Relaxed crystal structures

VS2 (I-42d), relaxed in r2SCAN:
{"group": "I-42d", "cell": {"a": 5.399, "c": 9.949}, "sites": [["V", "4a", 0, 0, 0], ["S", "8d", 0.2283, 0.25, 0.125]]}

VS2 (P63/mmc), relaxed in HSE06:
{"group": "P6_3/mmc", "cell": {"a": 3.157, "c": 13.885}, "sites": [["V", "2c", "1/3", "2/3", 0.25], ["S", "4f", "1/3", "2/3", 0.644]]}

V7S13 (R3), relaxed in r2SCAN:
{"group": "R3", "cell": {"a": 11.523, "c": 18.526}, "sites": [["V", "3a", 0, 0, 0], ["V", "3a", 0, 0, 0.1613], ["V", "9b", 0.2308, 0.9286, -0.0022], ["V", "9b", 0.7723, 0.0786, -0.0006], ["V", "9b", 0.538, 0.1541, 0], ["V", "9b", 0.4636, 0.8479, -0.0017], ["S", "3a", 0, 0, 0.7461], ["S", "3a", 0, 0, 0.5869], ["S", "9b", 0.8974, 0.2566, 0.0791], ["S", "9b", 0.8954, 0.2557, 0.9194], ["S", "9b", 0.4352, 0.4097, 0.0784], ["S", "9b", 0.436, 0.4079, 0.92], ["S", "9b", 0.2033, 0.486, 0.0758], ["S", "9b", 0.2047, 0.4875, 0.9177], ["S", "9b", 0.1281, 0.1808, 0.0794], ["S", "9b", 0.1282, 0.179, 0.9204]]}

VS2 (I4/m), relaxed in r2SCAN:
{"group": "I4/m", "cell": {"a": 12.13, "c": 3.275}, "sites": [["V", "8h", 0.3316, 0.1708, 0], ["S", "8h", 0.142, 0.1889, 0], ["S", "8h", 0.5383, 0.1641, 0]]}

V4S7 (P21/m), relaxed in r2SCAN:
{"group": "P2_1/m", "cell": {"a": 11.575, "b": 3.422, "c": 13.692, "beta": 92.05}, "sites": [["V", "2e", 0.1526, 0.25, 0.0096], ["V", "2e", 0.6158, 0.25, -0.0036], ["V", "2e", 0.1036, 0.25, 0.7829], ["V", "2e", 0.9638, 0.25, 0.407], ["S", "2e", 0.9596, 0.25, 0.0941], ["S", "2e", 0.2921, 0.25, 0.8992], ["S", "2e", 0.7776, 0.25, 0.8896], ["S", "2e", 0.4656, 0.25, 0.1042], ["S", "2e", 0.9433, 0.25, 0.6926], ["S", "2e", 0.7994, 0.25, 0.2947], ["S", "2e", 0.1301, 0.25, 0.505]]}

V3S5 (C2/m), relaxed in r2SCAN:
{"group": "C2/m", "cell": {"a": 17.497, "b": 3.429, "c": 14.785, "beta": 132.16}, "sites": [["V", "2a", 0, 0, 0], ["V", "2d", 0, 0.5, 0.5], ["V", "4i", 0.6729, 0, 0.2285], ["V", "4i", 0.8558, 0, 0.5117], ["S", "4i", 0.2126, 0, 0.3823], ["S", "4i", 0.873, 0, 0.3724], ["S", "4i", 0.4717, 0, 0.6374], ["S", "4i", 0.5044, 0, 0.1194], ["S", "4i", 0.1812, 0, 0.1281]]}
